Relaxed point defects in MgZnSe6Al2Te2Ga2 (P-3m1)

Each is one defect in a periodic cell, named by the atoms that it adds and removes. Nearby atoms may have rearranged, and its site needn't be the most stable one. Unless it was free, the lattice is the bulk crystal's, which may come from another functional.

Se in place of one Ga atom (Al14Ga13Mg7Se43Te14Zn7, charge +1), relaxed in r2SCAN+rVV10:
98
Lattice="1.9808 10.2925 0 9.904 3.4308 0 3.9616 0 -26.1692" pbc="T T T"
Se 7.924 2.284 -24.771
Se 5.944 5.714 -24.767
Se 9.904 5.715 -24.762
Se 13.866 5.714 -24.771
Se 7.924 9.144 -24.772
Se 11.885 9.144 -24.765
Se 13.868 12.575 -24.764
Al 3.948 2.285 -22.488
Al 7.91 2.282 -22.489
Al 5.929 5.716 -22.484
Al 9.891 5.715 -22.477
Al 7.912 9.145 -22.49
Al 11.872 9.145 -22.481
Al 13.853 12.578 -22.48
Se 5.932 1.135 -21.477
Se 7.911 4.565 -21.468
Se 11.879 4.568 -21.464
Se 5.939 8 -21.465
Se 9.893 8 -21.46
Se 13.858 7.998 -21.466
Se 11.875 11.428 -21.466
Te 8.046 2.4 -18.2
Te 3.904 2.407 -18.129
Te 7.962 9.134 -18.095
Te 9.912 5.731 -18.025
Te 5.951 5.779 -18.027
Te 11.897 9.195 -18.019
Te 13.901 12.615 -18.022
Ga 7.914 4.577 -16.758
Ga 11.922 4.614 -16.756
Ga 11.882 11.495 -16.754
Ga 3.987 4.626 -16.73
Ga 9.931 8.029 -16.745
Ga 5.972 8.051 -16.725
Se 7.957 11.47 -16.535
Se 7.86 4.539 -14.425
Se 3.982 4.552 -14.398
Se 11.935 4.562 -14.423
Se 5.957 8.04 -14.39
Se 9.88 8.056 -14.414
Se 11.831 11.448 -14.417
Se 7.896 11.38 -14.282
Zn 9.887 3.464 -13.253
Zn 7.946 6.84 -13.186
Zn 11.838 6.833 -13.239
Zn 3.95 6.856 -13.218
Zn 5.94 3.541 -12.798
Zn 5.828 10.198 -12.798
Zn 10.017 10.227 -12.81
Se 3.95 2.27 -11.778
Se 7.932 2.28 -11.773
Se 9.9 5.695 -11.841
Se 5.944 5.798 -11.755
Se 3.867 9.088 -11.764
Se 7.933 9.129 -11.753
Se 11.958 9.074 -11.768
Ga 9.892 5.694 -9.511
Ga 3.959 2.264 -9.435
Ga 7.895 2.261 -9.431
Ga 5.93 5.709 -9.425
Ga 3.944 9.117 -9.434
Ga 7.909 9.134 -9.416
Ga 11.871 9.122 -9.436
Te 1.965 1.122 -8.188
Te 3.958 4.55 -8.153
Te 7.93 4.557 -8.179
Te 9.896 7.955 -8.175
Te 11.869 11.4 -8.152
Te 5.931 7.987 -8.137
Te 7.914 11.412 -8.132
Se 3.97 2.289 -4.701
Se 1.99 5.719 -4.702
Se 5.95 5.721 -4.701
Se 9.911 5.72 -4.698
Se 3.968 9.151 -4.7
Se 7.932 9.152 -4.7
Se 9.909 12.582 -4.699
Al 1.993 1.142 -3.684
Al 3.974 4.572 -3.684
Al 7.933 4.573 -3.683
Al 5.955 8.004 -3.684
Al 9.917 8.004 -3.684
Al 7.934 11.434 -3.681
Al 11.895 11.433 -3.685
Se 1.978 1.141 -1.398
Se 3.961 4.572 -1.397
Se 7.92 4.572 -1.397
Se 1.979 8.002 -1.398
Se 5.941 8.003 -1.397
Se 9.901 8.003 -1.398
Se 7.922 11.434 -1.395
Mg 1.98 3.428 -0.003
Mg 5.943 3.428 0.002
Mg 3.961 6.858 -0.001
Mg 7.922 6.858 0.001
Mg 1.98 10.289 -0.002
Mg 5.942 10.289 -0.001
Mg 9.904 10.289 0

Se in place of one Al atom (Al13Ga14Mg7Se43Te14Zn7, charge +1), relaxed in r2SCAN+rVV10:
98
Lattice="1.9808 10.2925 0 9.904 3.4308 0 3.9616 0 -26.1692" pbc="T T T"
Mg 9.918 3.418 -26.108
Mg 7.934 6.848 -26.119
Mg 9.913 10.308 -26.14
Mg 13.857 10.304 -26.126
Se 7.891 2.293 -24.76
Se 5.919 5.714 -24.761
Se 13.912 5.742 -24.763
Se 7.929 9.144 -24.775
Se 11.878 9.142 -24.765
Se 9.921 5.69 -24.732
Se 13.892 12.611 -24.739
Al 7.942 2.276 -22.456
Se 4.279 2.46 -22.521
Al 5.884 5.8 -22.456
Al 7.975 9.043 -22.477
Al 11.803 9.189 -22.462
Al 9.858 5.602 -22.417
Al 13.817 12.603 -22.426
Se 7.799 4.555 -21.47
Se 9.914 7.904 -21.462
Se 5.954 8.051 -21.469
Se 11.853 11.441 -21.459
Se 13.788 8.336 -21.362
Se 8.173 11.214 -21.399
Se 11.594 4.396 -21.277
Te 3.962 2.305 -18.055
Te 7.922 2.304 -18.032
Te 5.939 5.733 -18.029
Te 9.892 5.735 -18.035
Te 7.916 9.161 -18.024
Te 11.874 9.162 -18.027
Te 13.864 12.582 -18.031
Ga 11.887 4.584 -16.762
Ga 3.961 4.579 -16.747
Ga 7.926 4.584 -16.74
Ga 5.944 8.011 -16.732
Ga 9.899 8.011 -16.741
Ga 11.886 11.444 -16.743
Ga 7.922 11.45 -16.747
Se 3.965 4.575 -14.414
Se 7.921 4.582 -14.41
Se 11.888 4.584 -14.427
Se 5.94 8.007 -14.402
Se 9.896 8.012 -14.411
Se 7.913 11.444 -14.414
Se 11.887 11.44 -14.412
Zn 5.948 3.424 -13.079
Zn 9.911 3.437 -13.123
Zn 3.965 6.849 -13.094
Zn 7.924 6.863 -13.09
Zn 11.881 6.871 -13.122
Zn 5.937 10.286 -13.095
Zn 9.893 10.296 -13.131
Se 3.954 2.279 -11.787
Se 7.928 2.28 -11.791
Se 5.942 5.707 -11.781
Se 9.907 5.712 -11.793
Se 3.956 9.139 -11.787
Se 7.92 9.146 -11.783
Se 11.878 9.146 -11.792
Ga 3.946 2.277 -9.459
Ga 7.905 2.276 -9.462
Ga 5.925 5.707 -9.452
Ga 9.889 5.707 -9.464
Ga 3.946 9.142 -9.458
Ga 7.91 9.142 -9.455
Ga 11.87 9.139 -9.463
Te 1.971 1.131 -8.17
Te 3.948 4.558 -8.166
Te 7.915 4.558 -8.172
Te 5.933 7.993 -8.168
Te 9.895 7.987 -8.172
Te 7.913 11.422 -8.164
Te 11.874 11.42 -8.17
Se 3.975 2.289 -4.691
Se 1.988 5.711 -4.706
Se 5.973 5.726 -4.695
Se 9.916 5.729 -4.685
Se 3.967 9.164 -4.708
Se 7.945 9.166 -4.691
Se 9.912 12.602 -4.678
Al 1.995 1.148 -3.681
Al 3.983 4.58 -3.706
Al 7.953 4.589 -3.658
Al 5.958 8.016 -3.71
Al 9.918 8.007 -3.671
Al 7.941 11.445 -3.666
Al 11.9 11.433 -3.71
Se 1.97 1.157 -1.383
Se 4.038 4.598 -1.416
Se 7.964 4.59 -1.35
Se 1.98 7.925 -1.423
Se 5.889 8.046 -1.423
Se 9.894 7.989 -1.372
Se 7.933 11.447 -1.377
Mg 2.078 3.498 -0.087
Mg 7.805 6.929 -0.055
Mg 2.002 10.154 -0.077

Te in place of one Zn atom (Al14Ga14Mg7Se42Te15Zn6, charge +2), relaxed in r2SCAN+rVV10:
98
Lattice="1.9808 10.2925 0 9.904 3.4308 0 3.9616 0 -26.1692" pbc="T T T"
Se 7.925 2.287 -24.771
Se 5.945 5.717 -24.771
Se 9.906 5.717 -24.771
Se 13.868 5.717 -24.772
Se 7.925 9.148 -24.772
Se 11.887 9.148 -24.771
Se 13.868 12.578 -24.772
Al 3.953 2.288 -22.491
Al 7.917 2.286 -22.49
Al 5.934 5.715 -22.49
Al 9.896 5.718 -22.49
Al 7.918 9.148 -22.491
Al 11.876 9.148 -22.491
Al 13.857 12.578 -22.491
Se 5.939 1.139 -21.468
Se 7.92 4.569 -21.466
Se 11.881 4.569 -21.467
Se 5.94 8 -21.469
Se 9.901 8 -21.465
Se 13.86 8.001 -21.466
Se 11.882 11.43 -21.466
Te 3.972 2.32 -18.067
Te 7.954 2.295 -18.056
Te 7.946 9.156 -18.065
Te 13.86 12.587 -18.063
Te 5.944 5.721 -18.045
Te 9.908 5.747 -18.046
Te 11.894 9.163 -18.016
Ga 7.941 4.578 -16.781
Ga 11.913 4.579 -16.823
Ga 5.957 8.025 -16.822
Ga 7.935 11.444 -16.825
Ga 3.975 4.583 -16.743
Ga 9.919 8.017 -16.741
Ga 11.905 11.444 -16.741
Se 11.758 4.658 -14.466
Se 5.956 7.862 -14.46
Se 8.035 11.521 -14.462
Se 3.954 4.532 -14.4
Se 7.916 4.547 -14.436
Se 9.853 8.047 -14.398
Se 11.924 11.445 -14.398
Zn 9.806 3.401 -13.082
Zn 3.931 6.749 -13.111
Zn 8.014 6.731 -13.078
Zn 11.807 6.967 -13.108
Te 5.944 10.282 -13.09
Zn 10.001 10.312 -13.086
Zn 5.974 3.513 -13.043
Se 7.89 2.266 -11.769
Se 5.959 5.745 -11.775
Se 9.963 5.663 -11.775
Se 3.947 2.415 -11.716
Se 3.855 9.048 -11.714
Se 8.055 9.048 -11.714
Se 11.891 9.157 -11.737
Ga 3.946 2.275 -9.355
Ga 7.909 2.277 -9.426
Ga 5.936 5.709 -9.432
Ga 9.892 5.705 -9.433
Ga 3.957 9.143 -9.351
Ga 7.899 9.144 -9.357
Ga 11.873 9.142 -9.393
Te 7.918 4.56 -8.157
Te 1.963 1.136 -8.11
Te 3.965 4.575 -8.126
Te 5.934 7.973 -8.108
Te 9.902 7.974 -8.131
Te 7.927 11.428 -8.114
Te 11.866 11.424 -8.122
Se 3.966 2.292 -4.703
Se 1.985 5.722 -4.706
Se 5.948 5.723 -4.704
Se 9.908 5.723 -4.703
Se 3.966 9.153 -4.703
Se 7.928 9.153 -4.706
Se 9.907 12.584 -4.703
Al 1.988 1.144 -3.678
Al 3.97 4.576 -3.68
Al 7.932 4.575 -3.679
Al 5.952 8.006 -3.679
Al 9.913 8.006 -3.68
Al 7.931 11.436 -3.679
Al 11.893 11.436 -3.68
Se 1.979 1.145 -1.398
Se 3.96 4.575 -1.399
Se 7.921 4.574 -1.399
Se 1.979 8.005 -1.4
Se 5.941 8.006 -1.398
Se 9.902 8.006 -1.399
Se 7.921 11.436 -1.398
Mg 0 0 -0.001
Mg 1.981 3.431 0
Mg 5.942 3.43 0
Mg 3.962 6.861 -0.001
Mg 7.923 6.861 0
Mg 5.943 10.292 0
Mg 9.905 10.292 0

Te in place of one Zn atom (Al14Ga14Mg7Se42Te15Zn6, charge +1, atomic moments summing to 0.6 μB), loosely relaxed in r2SCAN+rVV10:
98
Lattice="1.9808 10.2925 0 9.904 3.4308 0 3.9616 0 -26.1692" pbc="T T T"
Se 7.925 2.286 -24.773
Se 5.945 5.717 -24.774
Se 9.906 5.717 -24.773
Se 13.867 5.716 -24.773
Se 7.925 9.147 -24.774
Se 11.887 9.148 -24.776
Se 13.868 12.577 -24.774
Al 3.952 2.287 -22.49
Al 7.916 2.286 -22.489
Al 5.933 5.714 -22.491
Al 9.895 5.716 -22.49
Al 7.916 9.146 -22.49
Al 11.876 9.146 -22.492
Al 13.855 12.576 -22.491
Se 5.938 1.138 -21.475
Se 7.918 4.569 -21.473
Se 11.879 4.567 -21.475
Se 5.937 7.998 -21.477
Se 9.901 7.999 -21.473
Se 13.858 8 -21.474
Se 11.88 11.427 -21.474
Te 3.993 2.34 -18.093
Te 8.001 2.327 -18.103
Te 5.961 5.712 -18.068
Te 9.919 5.756 -18.057
Te 7.973 9.157 -18.087
Te 13.882 12.594 -18.052
Te 11.917 9.168 -18.018
Ga 7.98 11.466 -16.867
Ga 7.955 4.584 -16.781
Ga 11.936 4.602 -16.828
Ga 5.99 8.014 -16.832
Ga 3.996 4.587 -16.741
Ga 9.937 8.023 -16.747
Ga 11.91 11.453 -16.742
Se 11.762 4.668 -14.471
Se 5.968 7.854 -14.473
Se 8.023 11.513 -14.505
Se 3.95 4.543 -14.396
Se 7.926 4.541 -14.433
Se 9.849 8.05 -14.402
Se 11.924 11.445 -14.396
Zn 9.829 3.393 -13.069
Zn 5.971 3.501 -13.054
Zn 8.011 6.736 -13.075
Zn 3.938 6.771 -13.101
Zn 11.804 6.964 -13.112
Te 5.943 10.284 -13.088
Zn 9.981 10.32 -13.098
Se 7.889 2.267 -11.771
Se 5.961 5.739 -11.775
Se 9.964 5.661 -11.772
Se 3.937 2.426 -11.704
Se 8.048 9.038 -11.709
Se 3.868 9.059 -11.663
Se 11.883 9.163 -11.741
Ga 7.896 2.267 -9.424
Ga 5.908 5.706 -9.429
Ga 9.879 5.695 -9.428
Ga 7.881 9.12 -9.353
Ga 11.854 9.139 -9.394
Ga 3.917 2.28 -9.347
Ga 3.91 9.116 -9.302
Te 7.893 4.555 -8.155
Te 1.941 1.133 -8.087
Te 3.942 4.58 -8.108
Te 5.919 7.956 -8.08
Te 9.895 7.962 -8.12
Te 7.902 11.418 -8.121
Te 11.81 11.392 -8.069
Se 3.969 2.294 -4.697
Se 1.988 5.722 -4.7
Se 5.95 5.723 -4.696
Se 9.909 5.723 -4.696
Se 3.968 9.155 -4.696
Se 7.931 9.155 -4.698
Se 9.909 12.587 -4.697
Al 1.991 1.146 -3.68
Al 3.972 4.576 -3.68
Al 7.933 4.576 -3.679
Al 5.954 8.006 -3.681
Al 9.915 8.007 -3.682
Al 7.934 11.437 -3.681
Al 11.894 11.436 -3.683
Se 1.98 1.145 -1.397
Se 3.961 4.574 -1.397
Se 7.922 4.575 -1.395
Se 1.98 8.006 -1.399
Se 5.942 8.006 -1.397
Se 9.902 8.005 -1.398
Se 7.922 11.437 -1.397
Mg 1.981 3.431 0
Mg 5.943 3.43 0
Mg 3.962 6.861 -0.002
Mg 7.923 6.861 -0.001
Mg 1.981 10.292 -0.001
Mg 5.943 10.292 -0.001
Mg 9.905 10.292 -0.002

Te in place of one Ga atom (Al14Ga13Mg7Se42Te15Zn7, charge +1), loosely relaxed in r2SCAN+rVV10:
98
Lattice="1.9808 10.2925 0 9.904 3.4308 0 3.9616 0 -26.1692" pbc="T T T"
Se 7.972 2.304 -24.805
Se 5.982 5.74 -24.814
Se 9.953 5.739 -24.803
Se 13.914 5.733 -24.8
Se 7.973 9.167 -24.807
Se 11.935 9.159 -24.807
Se 13.915 12.6 -24.812
Al 4.013 2.347 -22.515
Al 7.973 2.35 -22.522
Al 5.976 5.799 -22.531
Al 9.965 5.799 -22.519
Al 7.977 9.218 -22.524
Al 11.942 9.195 -22.523
Al 13.926 12.652 -22.529
Se 5.997 1.204 -21.505
Se 11.939 4.636 -21.497
Se 7.967 4.664 -21.548
Se 5.999 8.081 -21.513
Se 9.955 8.078 -21.494
Se 13.927 8.057 -21.491
Se 11.957 11.484 -21.54
Te 8.44 2.725 -18.564
Te 10.347 6.146 -18.069
Te 6.274 6.23 -18.071
Te 12.215 9.481 -18.135
Te 14.356 12.966 -17.989
Te 4.519 2.669 -17.796
Te 8.278 9.715 -17.824
Ga 8.296 4.869 -17.1
Ga 12.219 11.858 -17.035
Ga 12.28 4.951 -16.728
Ga 4.285 5.058 -16.739
Ga 10.262 8.411 -16.737
Ga 6.375 8.392 -16.542
Te 6.837 1.844 -16.035
Se 7.633 4.43 -14.851
Se 11.64 11.609 -14.731
Se 9.683 8.15 -14.489
Se 3.891 4.721 -14.449
Se 11.893 4.718 -14.416
Se 5.872 7.994 -14.265
Se 7.576 11.365 -13.973
Zn 9.736 3.645 -13.793
Zn 11.636 7.04 -13.58
Zn 3.626 6.813 -13.187
Zn 7.479 6.691 -12.644
Zn 5.595 10.027 -12.634
Zn 9.534 10.078 -12.638
Zn 5.677 2.933 -12.236
Se 9.598 5.562 -12.001
Se 3.556 8.919 -11.821
Se 11.666 8.946 -11.811
Se 5.602 5.375 -11.696
Se 9.856 12.379 -11.619
Se 3.537 2.036 -11.514
Se 7.624 8.932 -11.501
Ga 9.646 5.379 -9.642
Ga 3.733 8.789 -9.483
Ga 11.716 8.827 -9.466
Ga 5.75 5.399 -9.355
Ga 9.707 12.256 -9.3
Ga 3.756 1.945 -9.207
Ga 7.741 8.869 -9.169
Te 1.662 0.78 -8.203
Te 9.776 7.6 -8.196
Te 3.758 4.287 -8.068
Te 7.771 4.302 -8.132
Te 5.688 7.696 -8.093
Te 11.713 11.07 -8.112
Te 7.755 11.156 -7.94
Se 3.986 2.239 -4.715
Se 2.008 5.668 -4.72
Se 5.973 5.668 -4.727
Se 9.937 5.669 -4.723
Se 3.994 9.103 -4.728
Se 7.956 9.088 -4.724
Se 9.934 12.534 -4.727
Al 2.01 1.091 -3.705
Al 3.995 4.528 -3.707
Al 7.96 4.528 -3.71
Al 9.941 7.949 -3.705
Al 5.974 7.952 -3.71
Al 7.959 11.381 -3.712
Al 11.921 11.387 -3.714
Se 2.021 1.142 -1.424
Se 4.001 4.573 -1.426
Se 7.962 4.572 -1.429
Se 2.019 8.007 -1.433
Se 5.982 8.002 -1.429
Se 9.942 8.002 -1.425
Se 7.96 11.435 -1.431
Mg 2.023 3.438 -0.026
Mg 5.986 3.441 -0.028
Mg 4.004 6.872 -0.031
Mg 7.968 6.866 -0.029
Mg 2.025 10.302 -0.03
Mg 5.988 10.299 -0.028
Mg 9.945 10.302 -0.035

Te in place of one Al atom (Al13Ga14Mg7Se42Te15Zn7, charge +1), loosely relaxed in r2SCAN+rVV10:
98
Lattice="1.9808 10.2925 0 9.904 3.4308 0 3.9616 0 -26.1692" pbc="T T T"
Mg 13.851 10.302 -26.151
Mg 9.908 3.419 -26.145
Mg 7.923 6.847 -26.149
Se 7.899 2.291 -24.775
Se 5.916 5.718 -24.769
Se 9.911 5.691 -24.754
Se 13.886 5.725 -24.778
Se 7.933 9.144 -24.789
Se 11.875 9.143 -24.772
Se 13.886 12.602 -24.76
Al 7.985 2.297 -22.482
Al 9.829 5.615 -22.454
Al 5.903 5.837 -22.474
Al 8.011 9.028 -22.502
Al 11.794 9.218 -22.481
Al 13.84 12.573 -22.462
Te 4.19 2.392 -22.336
Se 7.795 4.566 -21.477
Se 9.934 7.889 -21.473
Se 5.981 8.078 -21.474
Se 11.878 11.466 -21.466
Se 8.314 11.155 -21.357
Se 11.535 4.36 -21.277
Se 13.79 8.454 -21.325
Te 3.967 2.303 -18.042
Te 7.934 2.309 -18.018
Te 5.947 5.737 -18.014
Te 9.897 5.736 -18.019
Te 7.921 9.158 -18.013
Te 11.877 9.166 -18.013
Te 13.866 12.581 -18.017
Ga 3.968 4.585 -16.735
Ga 7.931 4.585 -16.723
Ga 11.888 4.58 -16.744
Ga 5.948 8.013 -16.719
Ga 9.905 8.014 -16.725
Ga 7.936 11.447 -16.737
Ga 11.892 11.444 -16.723
Se 3.966 4.575 -14.409
Se 7.922 4.581 -14.399
Se 11.887 4.584 -14.416
Se 5.937 8.007 -14.395
Se 9.896 8.013 -14.401
Se 7.914 11.445 -14.41
Se 11.885 11.441 -14.398
Zn 5.95 3.425 -13.081
Zn 9.91 3.437 -13.099
Zn 3.966 6.849 -13.081
Zn 7.922 6.861 -13.079
Zn 11.884 6.871 -13.111
Zn 5.938 10.287 -13.094
Zn 9.893 10.296 -13.114
Se 3.959 2.279 -11.788
Se 7.928 2.28 -11.786
Se 5.945 5.707 -11.778
Se 9.911 5.715 -11.788
Se 3.961 9.14 -11.784
Se 7.922 9.145 -11.782
Se 11.881 9.145 -11.788
Ga 3.948 2.279 -9.462
Ga 7.907 2.277 -9.46
Ga 5.928 5.708 -9.452
Ga 9.894 5.71 -9.461
Ga 3.949 9.143 -9.458
Ga 7.911 9.144 -9.457
Ga 11.871 9.141 -9.462
Te 1.976 1.131 -8.169
Te 3.95 4.56 -8.168
Te 7.919 4.56 -8.173
Te 5.935 7.994 -8.169
Te 9.896 7.991 -8.172
Te 7.914 11.423 -8.167
Te 11.879 11.421 -8.171
Se 3.964 2.284 -4.698
Se 1.979 5.709 -4.708
Se 5.963 5.723 -4.707
Se 9.908 5.726 -4.685
Se 3.96 9.162 -4.713
Se 7.938 9.159 -4.696
Se 9.905 12.599 -4.691
Al 1.986 1.145 -3.686
Al 3.976 4.575 -3.718
Al 7.94 4.583 -3.672
Al 5.95 8.011 -3.722
Al 9.911 8.004 -3.677
Al 7.933 11.441 -3.685
Al 11.891 11.431 -3.722
Se 1.961 1.157 -1.386
Se 4.017 4.594 -1.427
Se 7.948 4.587 -1.365
Se 1.973 7.933 -1.432
Se 5.886 8.039 -1.432
Se 9.886 7.987 -1.375
Se 7.924 11.443 -1.394
Mg 2.064 3.492 -0.085
Mg 7.807 6.919 -0.067
Mg 1.992 10.167 -0.088
Mg 5.948 10.304 0.001

Mg in place of one Se atom (Al14Ga14Mg8Se41Te14Zn7, charge +2), relaxed in r2SCAN+rVV10:
98
Lattice="1.9808 10.2925 0 9.904 3.4308 0 3.9616 0 -26.1692" pbc="T T T"
Mg 9.919 3.422 -26.118
Se 7.87 2.3 -24.767
Se 9.936 5.74 -24.769
Se 7.9 9.167 -24.761
Se 5.957 5.694 -24.688
Se 11.879 9.147 -24.679
Se 13.919 12.652 -24.716
Mg 13.863 7.653 -24.181
Al 3.928 1.849 -22.933
Al 7.847 2.31 -22.443
Al 9.93 5.706 -22.442
Al 7.947 9.127 -22.432
Al 13.827 12.568 -22.392
Al 5.977 5.8 -22.308
Al 11.832 9.223 -22.303
Se 5.895 1.1 -21.505
Se 11.906 4.545 -21.476
Se 13.86 8.078 -21.522
Se 7.942 4.582 -21.438
Se 9.892 7.976 -21.418
Se 5.953 8.058 -21.403
Se 11.816 11.498 -21.422
Te 3.969 2.308 -17.999
Te 7.922 2.302 -17.993
Te 5.946 5.737 -17.991
Te 9.916 5.728 -17.994
Te 7.93 9.172 -17.986
Te 11.904 9.167 -17.995
Te 13.871 12.599 -17.984
Ga 3.979 4.579 -16.688
Ga 7.935 4.585 -16.7
Ga 11.908 4.59 -16.692
Ga 5.956 8.018 -16.691
Ga 9.922 8.017 -16.709
Ga 11.894 11.449 -16.696
Ga 7.93 11.453 -16.689
Se 3.962 4.58 -14.371
Se 7.917 4.582 -14.383
Se 11.882 4.583 -14.376
Se 5.932 8.007 -14.374
Se 9.897 8.014 -14.39
Se 7.91 11.445 -14.373
Se 11.878 11.444 -14.379
Zn 9.905 3.437 -13.079
Zn 3.959 6.852 -13.058
Zn 7.922 6.86 -13.082
Zn 11.879 6.869 -13.086
Zn 5.937 10.283 -13.063
Zn 9.893 10.294 -13.099
Zn 5.951 3.427 -13.047
Se 3.963 2.278 -11.766
Se 7.934 2.274 -11.768
Se 5.95 5.707 -11.761
Se 9.908 5.71 -11.773
Se 3.962 9.135 -11.764
Se 7.925 9.136 -11.77
Se 11.881 9.14 -11.77
Ga 3.946 2.268 -9.45
Ga 7.906 2.267 -9.451
Ga 9.887 5.696 -9.457
Ga 7.911 9.131 -9.453
Ga 11.865 9.126 -9.453
Ga 5.929 5.697 -9.444
Ga 3.947 9.13 -9.447
Te 1.972 1.122 -8.155
Te 7.916 4.547 -8.154
Te 3.951 4.551 -8.152
Te 5.937 7.983 -8.152
Te 9.892 7.974 -8.158
Te 7.914 11.41 -8.154
Te 11.877 11.406 -8.153
Se 5.983 5.716 -4.754
Se 3.944 9.155 -4.759
Se 3.973 2.258 -4.7
Se 1.955 5.669 -4.684
Se 9.906 5.731 -4.677
Se 7.98 9.141 -4.659
Se 9.903 12.574 -4.7
Al 3.999 4.566 -3.794
Al 5.941 8.009 -3.814
Al 11.891 11.41 -3.768
Al 1.981 1.128 -3.738
Al 7.941 4.559 -3.72
Al 7.941 11.43 -3.686
Al 9.916 7.968 -3.623
Se 4.128 4.663 -1.483
Se 1.983 7.899 -1.452
Se 5.847 8.126 -1.5
Se 1.931 1.151 -1.404
Se 7.961 4.536 -1.386
Se 7.907 11.447 -1.371
Se 9.901 7.95 -1.244
Mg 2.255 3.469 -0.31
Mg 7.668 6.858 -0.309
Mg 1.996 10.132 -0.16
Mg 4.006 6.901 -0.044
Mg 5.9 10.339 -0.033
Mg 9.893 10.4 -0.008

Mg in place of one Se atom (Al14Ga14Mg8Se41Te14Zn7, charge -2), loosely relaxed in r2SCAN+rVV10:
98
Lattice="1.9808 10.2925 0 9.904 3.4308 0 3.9616 0 -26.1692" pbc="T T T"
Mg 9.855 3.402 -26.053
Mg 7.893 6.853 -26.081
Mg 13.844 10.272 -26.083
Mg 3.951 0.018 -26.01
Mg 5.901 3.377 -25.972
Mg 11.875 6.835 -26.045
Mg 9.86 10.288 -26.029
Se 5.913 5.698 -24.72
Se 9.865 5.697 -24.744
Se 7.907 9.122 -24.688
Se 11.864 9.135 -24.718
Se 13.846 12.555 -24.729
Se 7.902 2.249 -24.616
Se 13.814 5.701 -24.61
Al 5.875 5.667 -22.407
Al 9.82 5.659 -22.439
Al 11.877 9.125 -22.406
Al 13.906 12.528 -22.419
Al 7.87 2.087 -22.259
Al 8.006 9.278 -22.345
Al 3.951 2.145 -22.232
Se 7.874 4.573 -21.453
Se 5.962 7.942 -21.475
Se 9.949 7.906 -21.456
Se 11.706 4.483 -21.443
Se 13.795 8.025 -21.416
Se 11.997 11.391 -21.426
Mg 5.869 1.15 -20.623
Te 7.961 2.36 -18.171
Te 4.012 2.346 -18.13
Te 5.98 5.793 -18.101
Te 9.95 5.773 -18.112
Te 11.939 9.194 -18.096
Te 7.974 9.256 -18.125
Te 13.882 12.654 -18.118
Ga 6.011 1.232 -16.791
Ga 4.015 4.634 -16.809
Ga 7.965 4.638 -16.824
Ga 11.929 4.628 -16.803
Ga 9.966 8.041 -16.822
Ga 5.946 8.081 -16.843
Ga 11.917 11.478 -16.811
Se 3.985 4.59 -14.476
Se 7.943 4.596 -14.486
Se 11.901 4.6 -14.466
Se 5.976 8.045 -14.504
Se 9.915 8.041 -14.482
Se 7.946 11.463 -14.461
Se 11.916 11.455 -14.467
Zn 5.974 3.441 -13.169
Zn 9.93 3.442 -13.184
Zn 3.998 6.873 -13.173
Zn 7.954 6.879 -13.191
Zn 11.897 6.88 -13.164
Zn 5.954 10.297 -13.166
Zn 9.942 10.314 -13.162
Se 5.969 5.724 -11.855
Se 7.946 9.155 -11.85
Se 3.983 2.293 -11.846
Se 7.953 2.295 -11.842
Se 9.921 5.72 -11.848
Se 3.983 9.147 -11.845
Se 11.91 9.15 -11.842
Ga 3.932 2.273 -9.522
Ga 7.896 2.273 -9.516
Ga 5.899 5.702 -9.526
Ga 9.866 5.708 -9.521
Ga 3.935 9.13 -9.519
Ga 7.893 9.13 -9.523
Ga 11.852 9.129 -9.517
Te 1.953 1.124 -8.229
Te 3.931 4.548 -8.214
Te 7.889 4.555 -8.223
Te 5.92 7.98 -8.217
Te 9.878 7.984 -8.211
Te 7.897 11.411 -8.222
Te 11.859 11.413 -8.216
Se 3.942 2.285 -4.654
Se 7.91 9.147 -4.655
Se 9.884 12.58 -4.655
Se 1.964 5.713 -4.649
Se 5.919 5.712 -4.649
Se 9.887 5.715 -4.649
Se 3.947 9.154 -4.649
Al 1.967 1.143 -3.604
Al 3.946 4.562 -3.605
Al 7.908 4.57 -3.611
Al 5.932 7.998 -3.617
Al 9.89 7.996 -3.608
Al 7.909 11.43 -3.62
Al 11.873 11.43 -3.622
Se 1.952 1.14 -1.327
Se 3.912 4.544 -1.33
Se 7.896 4.555 -1.336
Se 1.957 8.013 -1.347
Se 5.924 7.999 -1.343
Se 9.887 7.976 -1.332
Se 7.886 11.419 -1.343
